Relaxed point defects in Sc2O3 (Pnma)

Each is one defect in a periodic cell, named by the atoms that it adds and removes. Nearby atoms may have rearranged, and its site needn't be the most stable one. Unless it was free, the lattice is the bulk crystal's, which may come from another functional.

One O vacancy (O143Sc96, charge +2), relaxed in r2SCAN:
239
Lattice="-11.2252 -9.1469 0 11.2252 -9.1469 0 0 -9.1469 12.0669" pbc="T T T"
Sc -1.464 -16.018 0.586
Sc -1.444 -13.002 0.577
Sc 4.129 -12.958 0.577
Sc -1.52 -10.016 0.623
Sc -7.07 -9.905 0.582
Sc 4.192 -9.927 0.58
Sc 9.761 -9.897 0.586
O 0.638 -9.79 0.609
O 0.639 -6.977 0.608
Sc -7.07 -6.862 0.582
Sc -1.52 -6.751 0.624
Sc 4.192 -6.841 0.58
Sc -1.444 -3.766 0.577
Sc 4.13 -3.81 0.577
O 0.763 -16.01 0.778
O 0.757 -12.956 0.777
O 6.377 -12.978 0.773
O -4.849 -12.938 0.772
O -10.462 -9.905 0.779
O -4.81 -9.899 0.766
O 6.376 -9.91 0.775
O -4.81 -6.869 0.767
O 6.375 -6.858 0.775
O 0.758 -3.812 0.777
O 2.897 -11.408 1.228
O -2.563 -8.384 1.205
O 2.943 -8.384 1.212
O 2.898 -5.359 1.228
O -2.664 -14.493 1.276
O 2.941 -14.486 1.267
O -2.656 -11.481 1.301
O -8.283 -11.428 1.268
O 8.561 -11.423 1.276
O -8.273 -8.383 1.274
O 8.558 -8.384 1.275
O -2.656 -5.287 1.302
Sc 0.949 -8.384 2.33
Sc 0.998 -17.53 2.385
Sc -4.626 -14.476 2.389
Sc 0.99 -14.497 2.392
Sc 6.593 -14.479 2.405
Sc 0.992 -11.466 2.409
Sc -10.234 -11.417 2.393
Sc -4.632 -11.437 2.404
Sc 6.599 -11.44 2.389
Sc -4.638 -8.384 2.411
Sc 6.601 -8.384 2.392
Sc 0.994 -5.303 2.409
O 4.863 -16.003 2.641
O -6.386 -12.966 2.64
O 4.838 -12.947 2.639
O -6.362 -9.91 2.641
O -0.735 -9.943 2.644
O 4.84 -9.911 2.636
O 4.84 -6.856 2.636
O -0.734 -6.827 2.644
O -0.748 -19.05 2.657
O -0.748 -16.014 2.657
O -0.748 -12.98 2.657
O -0.746 -3.789 2.657
O 2.03 -9.895 3.327
O 2.03 -6.873 3.327
O 2.052 -19.054 3.384
O -3.567 -16.004 3.37
O 2.051 -16.006 3.384
O -9.179 -12.958 3.375
O -3.572 -12.963 3.378
O 2.045 -12.956 3.375
O 7.653 -12.953 3.378
O -3.551 -9.898 3.354
O 7.658 -9.912 3.369
O -3.551 -6.871 3.354
Sc -1.809 -17.532 3.636
Sc 3.798 -17.529 3.636
Sc -7.434 -14.484 3.635
Sc -1.82 -14.494 3.623
Sc 3.793 -14.479 3.632
Sc -1.81 -11.451 3.641
Sc -7.431 -11.433 3.632
Sc 3.79 -11.428 3.634
Sc 9.406 -11.424 3.622
Sc -1.794 -8.385 3.637
Sc 3.767 -8.383 3.608
Sc -1.809 -5.32 3.641
O -5.493 -14.478 4.744
O 5.751 -14.488 4.74
O -5.474 -11.427 4.74
O 0.146 -11.444 4.749
O 5.731 -11.438 4.743
O -5.464 -8.384 4.735
O 0.129 -8.384 4.744
O 5.732 -8.384 4.726
O 0.147 -5.325 4.749
O 0.14 -20.567 4.784
O 0.138 -17.531 4.797
O 0.139 -14.496 4.785
O -2.042 -19.054 5.246
O -2.042 -16.01 5.247
O -2.048 -12.956 5.245
O 9.179 -12.961 5.245
O -2.045 -9.911 5.241
O 3.545 -9.913 5.226
O -2.045 -6.858 5.241
O 3.545 -6.855 5.227
O 3.561 -19.037 5.263
O 3.56 -16.026 5.263
O 3.555 -12.978 5.256
O -7.669 -12.938 5.256
Sc 1.354 -19.05 5.446
Sc -4.286 -16.006 5.401
Sc 1.354 -16.013 5.446
Sc 6.962 -16.009 5.434
Sc -4.276 -12.958 5.435
Sc 6.949 -12.957 5.435
Sc -4.264 -9.906 5.434
Sc 1.333 -9.91 5.424
Sc 6.939 -9.91 5.401
Sc 1.334 -6.86 5.425
Sc -9.887 -12.953 5.457
Sc 1.337 -12.964 5.456
Sc -1.345 -20.592 6.59
Sc -6.972 -17.532 6.595
Sc -1.36 -17.531 6.619
Sc 4.26 -17.532 6.635
Sc -6.959 -14.479 6.612
Sc -1.345 -14.47 6.591
Sc 4.274 -14.487 6.621
Sc 9.887 -14.487 6.617
Sc -6.951 -11.43 6.622
Sc -1.338 -11.428 6.617
Sc 4.266 -11.438 6.611
Sc -1.339 -8.384 6.614
O 2.038 -20.55 6.833
O -3.584 -17.532 6.768
O -9.17 -14.481 6.808
O -3.577 -14.495 6.779
O 2.038 -14.513 6.833
O 7.657 -14.479 6.803
O -3.568 -11.436 6.803
O 2.055 -11.434 6.807
O 7.648 -11.422 6.778
O -3.564 -8.384 6.802
O 2.049 -8.384 6.795
O 1.991 -17.531 6.874
O -0.132 -22.111 7.292
O 5.468 -19.051 7.313
O -5.759 -19.049 7.283
O -5.759 -16.015 7.284
O 5.468 -16.013 7.314
O -5.751 -12.964 7.306
O -0.132 -12.951 7.292
O 5.474 -12.952 7.306
O -0.13 -9.905 7.287
O -0.13 -6.863 7.288
O -0.187 -19.054 7.403
O -0.187 -16.008 7.402
Sc -3.841 -19.045 8.346
Sc -3.841 -16.021 8.346
Sc 1.826 -22.125 8.431
Sc -9.404 -16.012 8.414
Sc 7.441 -16.008 8.424
Sc -3.798 -12.959 8.417
Sc 7.427 -12.959 8.417
Sc 1.825 -12.936 8.431
Sc -3.784 -9.911 8.424
Sc 1.822 -9.901 8.414
Sc 1.824 -19.089 8.453
Sc 1.824 -15.973 8.453
O -2.071 -20.643 8.654
O 3.571 -20.592 8.676
O -7.659 -17.531 8.678
O -2.092 -17.53 8.686
O 3.541 -17.531 8.696
O -7.654 -14.486 8.686
O 3.57 -14.47 8.676
O 9.177 -14.507 8.679
O -2.071 -14.419 8.655
O -2.048 -11.409 8.679
O 3.571 -11.427 8.685
O -2.045 -8.385 8.678
O 0.759 -23.64 9.406
O 0.755 -20.599 9.396
O -4.826 -20.54 9.417
O -4.829 -17.533 9.415
O 6.374 -17.532 9.406
O -4.826 -14.524 9.417
O 0.755 -14.463 9.396
O 6.375 -14.48 9.405
O -4.85 -11.438 9.405
O 0.76 -11.421 9.406
O 0.762 -8.384 9.404
Sc -1.007 -19.159 9.533
Sc -1.007 -15.902 9.534
Sc 4.646 -19.063 9.646
Sc 4.645 -15.998 9.645
Sc -0.984 -22.156 9.664
Sc -6.603 -19.05 9.675
O 0.502 -17.531 9.734
Sc -6.603 -16.012 9.675
Sc 10.244 -16.024 9.665
Sc -6.601 -12.962 9.667
Sc 4.624 -12.952 9.667
Sc -0.983 -12.905 9.664
Sc -0.981 -9.891 9.665
O 2.694 -19.102 10.715
O 2.694 -15.96 10.715
O -2.944 -22.108 10.792
O 2.663 -22.104 10.783
O -8.547 -19.053 10.798
O 8.282 -19.053 10.791
O -8.547 -16.008 10.797
O 8.282 -16.01 10.79
O -2.944 -12.954 10.793
O 2.663 -12.957 10.783
O -2.773 -19.013 10.878
O -2.773 -16.048 10.879
O -0.755 -23.648 11.281
O -6.363 -20.582 11.286
O -0.756 -20.63 11.262
O 4.865 -20.585 11.287
O -6.355 -17.531 11.288
O 4.845 -17.531 11.281
O 10.47 -17.531 11.282
O -6.363 -14.479 11.286
O 4.865 -14.477 11.286
O -0.756 -14.432 11.263
O -0.754 -11.414 11.281
Sc 1.474 -23.633 11.474
Sc -4.136 -20.584 11.475
Sc 1.439 -20.577 11.462
Sc 7.082 -20.581 11.472
Sc -9.753 -17.531 11.474
Sc -4.1 -17.531 11.484
Sc 1.7 -17.531 11.487
Sc 7.082 -17.531 11.468
Sc -4.136 -14.478 11.475
Sc 1.439 -14.485 11.461
Sc 7.082 -14.482 11.471
Sc 1.473 -11.428 11.475
